Relaxed crystal structures

NaPdZr2F11 (C2/m), relaxed in PBE:
{"group": "C2/m", "cell": {"a": 9.382, "b": 6.967, "c": 7.929, "beta": 115.67}, "sites": [["Na", "2a", 0, 0, 0], ["Pd", "2c", 0, 0, 0.5], ["Zr", "4i", 0.5009, 0, 0.2323], ["F", "2d", 0, 0.5, 0.5], ["F", "4g", 0, 0.3332, 0], ["F", "4i", 0.2592, 0, 0.6506], ["F", "4i", 0.2686, 0, 0.1128], ["F", "8j", 0.0099, 0.2117, 0.3001]]}

CdZrF6 (Fm-3m), relaxed in PBE:
{"group": "Fm-3m", "cell": {"a": 8.555}, "sites": [["Cd", "4a", 0, 0, 0], ["Zr", "4b", 0.5, 0.5, 0.5], ["F", "24e", 0.2634, 0, 0]]}

Li2ZrF6 (P-31m), relaxed in PBE:
{"group": "P-31m", "cell": {"a": 5.059, "c": 4.701}, "sites": [["Zr", "1a", 0, 0, 0], ["Li", "2d", "1/3", "2/3", 0.5], ["F", "6k", 0.3255, 0, 0.255]]}

Ga2ZrF6 (Pnnm), relaxed in PBE:
{"group": "Pnnm", "cell": {"a": 9.075, "b": 8.182, "c": 5.971}, "sites": [["Zr", "2a", 0, 0, 0], ["Ga", "4g", 0.2993, 0.0349, 0.5], ["F", "4g", 0.8696, 0.2015, 0], ["F", "8h", 0.13, 0.0998, 0.2412]]}

In2ZrF6 (Pnnm), relaxed in PBE:
{"group": "Pnnm", "cell": {"a": 9.591, "b": 8.223, "c": 6.221}, "sites": [["Zr", "2a", 0, 0, 0], ["In", "4g", 0.2931, 0.0181, 0.5], ["F", "4g", 0.8743, 0.1984, 0], ["F", "8h", 0.1218, 0.1014, 0.2315]]}

In2ZrF6 (P-3m1), relaxed in PBE:
{"group": "P-3m1", "cell": {"a": 6.089, "c": 6.962}, "sites": [["Zr", "1a", 0, 0, 0], ["In", "2d", "1/3", "2/3", 0.6182], ["F", "6i", 0.3128, 1.1564, 0.1696]]}

In2ZrF6 (C2/c), relaxed in PBE:
{"group": "C2/c", "cell": {"a": 11.649, "b": 8.575, "c": 11.493, "beta": 131.96}, "sites": [["Zr", "4e", 0, 0.0263, 0.25], ["In", "8f", 0.156, 0.4805, 0.2321], ["F", "8f", 0.1255, 0.1964, 0.2548], ["F", "8f", 0.8651, 0.8715, 0.2447], ["F", "8f", 0.1526, 0.0242, 0.4873]]}

PdZrF6 (R-3), relaxed in PBE:
{"group": "R-3", "cell": {"a": 5.838, "c": 14.602}, "sites": [["Pd", "3a", 0, 0, 0], ["Zr", "3b", 0, 0, 0.5], ["F", "18f", 0.2334, 0.3469, 0.0867]]}
